Relaxed structures from a DFT study of these cases:
- the reaction Mg* + Cl* + HBr(g) → MgBr* + HCl(g) at a top Mg atom (originally bonded to 5 Cl) on MgCl2(10-14)
- the reaction MgBr* + Cl* → Mg vacancy + MgClBr(g) at a top Mg atom (originally bonded to 5 Cl) on MgCl2(10-14)
- the reaction Mg* + 2 Cl* → Mg vacancy + MgCl2(g) at a top Mg atom (originally bonded to 5 Cl) on MgCl2(10-14)
- the reaction Mg* + 2 Cl* + HBr(g) → Mg vacancy + MgClBr(g) + HCl(g) at a top Mg atom (originally bonded to 5 Cl) on MgCl2(10-14)
- the etch reaction MgCl2(s) + HBr(g) → MgClBr(g) + HCl(g) of bulk MgCl2 (R-3m)
- a top Mg atom (originally bonded to 5 Cl) carrying 1 Br (the surface has 1 Cl fewer) on MgCl2(10-14)

They can include metastable forms and reference structures, such as a clean host or a free molecule. Learned potentials proposed many of the starting structures, and made any amorphous part.

A molecule (1 Br, 1 Cl and 1 Mg atoms), relaxed in r2SCAN+rVV10:
3
pbc="F F F"
Mg 0.011 -0.002 -0.046
Cl 0.505 -0.121 -2.156
Br -0.515 0.124 2.202
